Relaxed crystal structures

Li3Al2VO6 (C2/m), relaxed in r2SCAN:
{"group": "C2/m", "cell": {"a": 4.947, "b": 8.561, "c": 5.021, "beta": 109.19}, "sites": [["Li", "2a", 0, 0, 0], ["Li", "4g", 0, 0.3301, 0], ["Al", "4h", 0, 0.1664, 0.5], ["V", "2d", 0, 0.5, 0.5], ["O", "4i", 0.2249, 0, 0.7202], ["O", "8j", 0.2467, 0.3263, 0.7181]]}

Li3CrV2O6 (C2/m), relaxed in r2SCAN:
{"group": "C2/m", "cell": {"a": 12.85, "b": 2.889, "c": 5.85, "beta": 104.6}, "sites": [["Li", "2a", 0, 0, 0], ["Li", "4i", 0.3362, 0, 0.6669], ["Cr", "2c", 0, 0, 0.5], ["V", "4i", 0.3332, 0, 0.1645], ["O", "4i", 0.1617, 0, 0.5957], ["O", "4i", 0.1685, 0, 0.0736], ["O", "4i", 0.4971, 0, 0.2649]]}

Li3CoMn2O6 (C2), relaxed in r2SCAN:
{"group": "C2", "cell": {"a": 5.168, "b": 8.573, "c": 5.138, "beta": 112.06}, "sites": [["Li", "2a", 0, 0, 0], ["Li", "2a", 0, 0.3331, 0], ["Li", "2a", 0, 0.6687, 0], ["Co", "2b", 0, 0.5003, 0.5], ["Mn", "2b", 0, 0.1715, 0.5], ["Mn", "2b", 0, 0.8396, 0.5], ["O", "4c", 0.2213, 0.006, 0.73], ["O", "4c", 0.2328, 0.3239, 0.7415], ["O", "4c", 0.2422, 0.1767, 0.2892]]}

Li3FeCr2O6 (C2/m), relaxed in r2SCAN:
{"group": "C2/m", "cell": {"a": 12.709, "b": 2.924, "c": 5.855, "beta": 104.25}, "sites": [["Li", "2a", 0, 0, 0], ["Li", "4i", 0.3327, 0, 0.6669], ["Fe", "2c", 0, 0, 0.5], ["Cr", "4i", 0.3334, 0, 0.1655], ["O", "4i", 0.1648, 0, 0.6016], ["O", "4i", 0.1716, 0, 0.0681], ["O", "4i", 0.4946, 0, 0.2568]]}

Li3Fe2CrO6 (C2/m), relaxed in r2SCAN:
{"group": "C2/m", "cell": {"a": 12.785, "b": 2.933, "c": 5.881, "beta": 103.91}, "sites": [["Li", "2a", 0, 0, 0], ["Li", "4i", 0.3343, 0, 0.6685], ["Fe", "4i", 0.334, 0, 0.17], ["Cr", "2c", 0, 0, 0.5], ["O", "4i", 0.1601, 0, 0.5891], ["O", "4i", 0.1696, 0, 0.0722], ["O", "4i", 0.4972, 0, 0.2687]]}

Li3CuFe2O6 (C2/m), relaxed in r2SCAN:
{"group": "C2/m", "cell": {"a": 12.786, "b": 2.926, "c": 5.872, "beta": 103.68}, "sites": [["Li", "2a", 0, 0, 0], ["Li", "4i", 0.3372, 0, 0.6666], ["Cu", "2c", 0, 0, 0.5], ["Fe", "4i", 0.3342, 0, 0.1709], ["O", "4i", 0.162, 0, 0.5906], ["O", "4i", 0.171, 0, 0.0713], ["O", "4i", 0.4963, 0, 0.2635]]}
